Relaxed surfaces of Ni3N (P6322)

Miller indices refer to the conventional cell with roughly a = 4.6 Å, c = 4.2 Å. A slab's termination, or an adsorbate's site, needn't be the most stable one. Unless it was free, the lattice is the bulk crystal's, which may come from another functional.

A (11-21) slab with O added as an adsorbate (N16Ni48O), relaxed in RPBE with the first 33 atoms held:
65
Lattice="8.0671 0 0 0 9.8486 0 0 0 22.1876" pbc="T T F"
N 5.395 8.934 5.941
Ni 5.395 0.721 6.613
Ni 8.007 0.778 6.717
N 6.705 2.086 6.684
Ni 1.327 5.641 6.735
Ni 3.904 5.627 6.715
N 2.607 6.943 6.654
Ni 2.833 0.813 6.805
Ni 6.907 5.67 6.808
Ni 3.98 8.293 6.81
Ni 5.404 3.366 6.933
Ni 6.709 8.265 6.926
Ni 2.62 3.399 7.01
Ni 8.027 3.376 7.016
Ni 1.366 8.283 6.958
N 1.38 0.151 7.68
N 5.397 5.077 7.662
Ni 2.719 6.776 8.646
Ni 5.341 6.774 8.62
Ni 1.315 1.837 8.66
Ni 4.079 1.87 8.661
Ni 6.74 1.855 8.663
Ni 0.018 6.788 8.681
N 2.682 3.159 8.81
N 6.717 8.083 8.823
Ni 1.295 4.477 8.947
Ni 4.047 4.479 8.988
Ni 6.691 4.469 9.018
Ni 0.019 9.406 8.981
Ni 2.692 9.389 8.999
Ni 5.368 9.402 8.986
N 5.42 1.245 9.844
N 1.386 6.173 9.844
Ni 0 2.934 10.668
Ni 2.676 2.956 10.669
Ni 1.343 7.869 10.692
Ni 4.064 7.869 10.692
Ni 6.73 7.852 10.681
Ni 5.334 2.922 10.753
N 6.692 4.252 10.875
N 2.699 9.182 10.864
Ni 4.054 0.641 11.023
Ni 6.748 0.627 11.036
Ni 0.03 5.552 11.008
Ni 2.706 5.564 11.032
Ni 5.323 5.556 11.044
Ni 1.344 0.647 11.091
N 1.311 2.34 11.975
N 5.413 7.245 11.995
Ni 6.719 4.032 12.675
Ni 1.358 4.068 12.697
Ni 5.408 8.952 12.709
Ni 2.692 9.005 12.761
Ni 7.917 1.801 12.944
Ni 2.813 1.863 12.943
Ni 3.98 4.087 12.865
Ni 6.861 6.595 12.879
Ni 8.044 8.933 12.889
N 6.705 0.407 12.97
N 2.633 5.385 12.984
Ni 3.954 6.673 12.957
Ni 1.333 6.717 13.085
Ni 5.403 1.675 13.169
N 1.398 8.342 13.772
O 4.119 2.612 14.009

A (11-21) slab with O added as an adsorbate (N16Ni48O), relaxed in RPBE with the first 33 atoms held:
65
Lattice="8.0671 0 0 0 9.8486 0 0 0 22.1876" pbc="T T F"
N 5.395 8.934 5.941
Ni 5.395 0.721 6.613
Ni 8.007 0.778 6.717
N 6.705 2.086 6.684
Ni 1.327 5.641 6.735
Ni 3.904 5.627 6.715
N 2.607 6.943 6.654
Ni 2.833 0.813 6.805
Ni 6.907 5.67 6.808
Ni 3.98 8.293 6.81
Ni 5.404 3.366 6.933
Ni 6.709 8.265 6.926
Ni 2.62 3.399 7.01
Ni 8.027 3.376 7.016
Ni 1.366 8.283 6.958
N 1.38 0.151 7.68
N 5.397 5.077 7.662
Ni 2.719 6.776 8.646
Ni 5.341 6.774 8.62
Ni 1.315 1.837 8.66
Ni 4.079 1.87 8.661
Ni 6.74 1.855 8.663
Ni 0.018 6.788 8.681
N 2.682 3.159 8.81
N 6.717 8.083 8.823
Ni 1.295 4.477 8.947
Ni 4.047 4.479 8.988
Ni 6.691 4.469 9.018
Ni 0.019 9.406 8.981
Ni 2.692 9.389 8.999
Ni 5.368 9.402 8.986
N 5.42 1.245 9.844
N 1.386 6.173 9.844
Ni 0.006 2.935 10.695
Ni 5.352 2.938 10.721
Ni 2.679 2.957 10.673
Ni 1.338 7.863 10.699
Ni 4.046 7.867 10.692
Ni 6.72 7.869 10.681
N 6.707 4.261 10.884
N 2.687 9.193 10.858
Ni 1.306 0.638 11.035
Ni 4.059 0.642 11.017
Ni 6.741 0.637 11.047
Ni 0.033 5.541 11.025
Ni 2.693 5.541 11.042
Ni 5.329 5.577 11.03
N 1.365 2.338 11.986
N 5.378 7.268 11.996
Ni 1.337 4.049 12.723
Ni 6.671 4.066 12.737
Ni 5.384 8.993 12.705
Ni 2.674 9.024 12.754
Ni 2.839 1.736 12.875
Ni 3.976 4.098 12.902
Ni 6.846 6.639 12.865
Ni 8.023 8.939 12.886
N 6.668 0.432 12.992
Ni 7.999 1.722 12.964
N 2.612 5.356 12.988
Ni 3.915 6.69 12.954
Ni 5.403 1.773 13.108
Ni 1.32 6.718 13.085
N 1.388 8.348 13.761
O 5.369 3.416 13.913

A (11-21) slab with CO added as an adsorbate (CN16Ni48O), relaxed in RPBE with the first 33 atoms held:
66
Lattice="8.0671 0 0 0 9.8486 0 0 0 22.1876" pbc="T T F"
N 5.395 8.934 5.941
Ni 5.395 0.721 6.613
Ni 8.007 0.778 6.717
N 6.705 2.086 6.684
Ni 1.327 5.641 6.735
Ni 3.904 5.627 6.715
N 2.607 6.943 6.654
Ni 2.833 0.813 6.805
Ni 6.907 5.67 6.808
Ni 3.98 8.293 6.81
Ni 5.404 3.366 6.933
Ni 6.709 8.265 6.926
Ni 2.62 3.399 7.01
Ni 8.027 3.376 7.016
Ni 1.366 8.283 6.958
N 1.38 0.151 7.68
N 5.397 5.077 7.662
Ni 2.719 6.776 8.646
Ni 5.341 6.774 8.62
Ni 1.315 1.837 8.66
Ni 4.079 1.87 8.661
Ni 6.74 1.855 8.663
Ni 0.018 6.788 8.681
N 2.682 3.159 8.81
N 6.717 8.083 8.823
Ni 1.295 4.477 8.947
Ni 4.047 4.479 8.988
Ni 6.691 4.469 9.018
Ni 0.019 9.406 8.981
Ni 2.692 9.389 8.999
Ni 5.368 9.402 8.986
N 5.42 1.245 9.844
N 1.386 6.173 9.844
Ni 0.004 2.933 10.688
Ni 5.332 2.934 10.735
Ni 2.666 2.954 10.667
Ni 1.339 7.867 10.694
Ni 4.058 7.861 10.707
Ni 6.728 7.871 10.686
N 6.701 4.255 10.876
N 2.691 9.185 10.863
Ni 4.052 0.631 11.005
Ni 6.741 0.643 11.049
Ni 0.04 5.548 11.019
Ni 2.707 5.565 11.035
Ni 5.336 5.565 11.039
Ni 1.328 0.648 11.083
N 1.34 2.345 12.005
N 5.415 7.257 12.004
Ni 6.703 4.018 12.672
Ni 1.363 4.066 12.723
Ni 5.407 8.971 12.721
Ni 4.007 4.02 12.794
Ni 2.69 9.001 12.755
Ni 2.876 1.816 12.92
Ni 6.866 6.597 12.881
Ni 8.023 8.959 12.887
N 6.66 0.452 13.022
Ni 7.925 1.783 12.953
N 2.658 5.348 12.991
Ni 3.976 6.635 12.969
Ni 5.33 1.746 13.069
Ni 1.354 6.705 13.078
N 1.381 8.338 13.746
C 4.107 2.596 14.244
O 4.005 2.783 15.417

A (11-21) slab with CO added as an adsorbate (CN16Ni48O), relaxed in RPBE with the first 33 atoms held:
66
Lattice="8.0671 0 0 0 9.8486 0 0 0 22.1876" pbc="T T F"
N 5.395 8.934 5.941
Ni 5.395 0.721 6.613
Ni 8.007 0.778 6.717
N 6.705 2.086 6.684
Ni 1.327 5.641 6.735
Ni 3.904 5.627 6.715
N 2.607 6.943 6.654
Ni 2.833 0.813 6.805
Ni 6.907 5.67 6.808
Ni 3.98 8.293 6.81
Ni 5.404 3.366 6.933
Ni 6.709 8.265 6.926
Ni 2.62 3.399 7.01
Ni 8.027 3.376 7.016
Ni 1.366 8.283 6.958
N 1.38 0.151 7.68
N 5.397 5.077 7.662
Ni 2.719 6.776 8.646
Ni 5.341 6.774 8.62
Ni 1.315 1.837 8.66
Ni 4.079 1.87 8.661
Ni 6.74 1.855 8.663
Ni 0.018 6.788 8.681
N 2.682 3.159 8.81
N 6.717 8.083 8.823
Ni 1.295 4.477 8.947
Ni 4.047 4.479 8.988
Ni 6.691 4.469 9.018
Ni 0.019 9.406 8.981
Ni 2.692 9.389 8.999
Ni 5.368 9.402 8.986
N 5.42 1.245 9.844
N 1.386 6.173 9.844
Ni 0.03 2.946 10.7
Ni 2.671 2.941 10.665
Ni 5.341 2.942 10.728
Ni 1.322 7.858 10.731
Ni 4.035 7.859 10.695
Ni 6.728 7.876 10.687
N 6.725 4.249 10.875
N 2.672 9.173 10.886
Ni 4.058 0.634 10.996
Ni 6.765 0.659 11.037
Ni 0.035 5.553 11.023
Ni 2.715 5.557 11.02
Ni 5.38 5.59 11.04
Ni 1.316 0.63 11.087
N 5.367 7.269 11.944
N 1.388 2.327 12.018
Ni 1.41 4.033 12.74
Ni 4.036 4.032 12.668
Ni 6.66 4.022 12.677
Ni 5.438 8.977 12.714
Ni 2.769 9.042 12.788
Ni 2.894 1.759 12.89
Ni 5.375 1.785 12.943
Ni 7.997 8.962 12.875
N 6.662 0.502 13.009
Ni 7.962 1.793 12.963
N 2.729 5.295 12.999
Ni 3.95 6.659 12.956
Ni 6.837 6.671 12.982
Ni 1.351 6.629 13.053
N 0.064 7.487 13.859
C 2.907 9.199 14.537
O 2.988 9.289 15.689
